Relaxed structures: Sn5STe4

Biaxial strain was applied to Sn5STe4 in the (11-20) plane. Positive strain is tensile. Indices refer to the conventional cell of the ordered crystal (R3m). On the cubic axes of the simpler crystal in which S and Te aren't told apart, (11-20) is of the type {110}. The atoms and the rest of the lattice relaxed, so that the only stress is the imposed one.

Sn5STe4 (R3m), relaxed in r2SCAN (VASP):
{"group": "R3m", "cell": {"a": 4.416, "c": 55.416}, "sites": [["S", "3a", 0, 0, 0.3036], ["Sn", "3a", 0, 0, 0.0042], ["Sn", "3a", 0, 0, 0.2122], ["Sn", "3a", 0, 0, 0.4071], ["Sn", "3a", 0, 0, 0.6147], ["Sn", "3a", 0, 0, 0.8097], ["Te", "3a", 0, 0, 0.104], ["Te", "3a", 0, 0, 0.5064], ["Te", "3a", 0, 0, 0.7011], ["Te", "3a", 0, 0, 0.9089]]}

Sn5STe4 (R3m), +1% biaxial strain in the (11-20) plane, relaxed in PBEsol (VASP):
{"group": "Cm", "cell": {"a": 7.656, "b": 4.351, "c": 18.078, "beta": 98.12}, "sites": [["S", "2a", 0.2047, 0.5, 0.0774], ["Sn", "2a", 0.0909, 0.5, 0.7877], ["Sn", "2a", 0.1887, 0, 0.5792], ["Sn", "2a", 0.2837, 0.5, 0.3707], ["Sn", "2a", 0.3753, 0, 0.1616], ["Sn", "2a", 0.4886, 0.5, 0.9967], ["Te", "2a", 0.0933, 0, 0.2651], ["Te", "2a", 0.3043, 0, 0.8905], ["Te", "2a", 0.4011, 0.5, 0.6818], ["Te", "2a", 0.4976, 0, 0.4739]]}

Sn5STe4 (R3m), +2% biaxial strain in the (11-20) plane, relaxed in PBEsol (VASP):
{"group": "Cm", "cell": {"a": 7.732, "b": 4.325, "c": 18.257, "beta": 98.12}, "sites": [["S", "2a", 0.2089, 0.5, 0.0772], ["Sn", "2a", 0.0896, 0.5, 0.7874], ["Sn", "2a", 0.1868, 0, 0.5792], ["Sn", "2a", 0.2809, 0.5, 0.3711], ["Sn", "2a", 0.3709, 0, 0.1624], ["Sn", "2a", 0.4858, 0.5, 0.9964], ["Te", "2a", 0.0945, 0, 0.2656], ["Te", "2a", 0.3075, 0, 0.8898], ["Te", "2a", 0.4037, 0.5, 0.6815], ["Te", "2a", 0.4996, 0, 0.474]]}

Sn5STe4 (R3m), +3% biaxial strain in the (11-20) plane, relaxed in PBEsol (VASP):
{"group": "Cm", "cell": {"a": 7.808, "b": 4.3, "c": 18.436, "beta": 98.12}, "sites": [["S", "2a", 0.2126, 0.5, 0.077], ["Sn", "2a", 0.0883, 0.5, 0.7872], ["Sn", "2a", 0.1848, 0, 0.5794], ["Sn", "2a", 0.2782, 0.5, 0.3715], ["Sn", "2a", 0.3668, 0, 0.1631], ["Sn", "2a", 0.4833, 0.5, 0.9961], ["Te", "2a", 0.0015, 0.5, 0.474], ["Te", "2a", 0.0955, 0, 0.266], ["Te", "2a", 0.3108, 0, 0.8891], ["Te", "2a", 0.4064, 0.5, 0.6812]]}

Sn5STe4 (R3m), +3% biaxial strain in the (11-20) plane, other dimensions held, relaxed in PBEsol (VASP):
{"group": "Cm", "cell": {"a": 7.808, "b": 4.377, "c": 18.436, "beta": 98.12}, "sites": [["S", "2a", 0.215, 0.5, 0.0781], ["Sn", "2a", 0.0859, 0.5, 0.7866], ["Sn", "2a", 0.184, 0, 0.5788], ["Sn", "2a", 0.2783, 0.5, 0.371], ["Sn", "2a", 0.3668, 0, 0.1627], ["Sn", "2a", 0.4787, 0.5, 0.9953], ["Te", "2a", 0.0035, 0.5, 0.4745], ["Te", "2a", 0.098, 0, 0.2668], ["Te", "2a", 0.3106, 0, 0.8894], ["Te", "2a", 0.4075, 0.5, 0.6815]]}
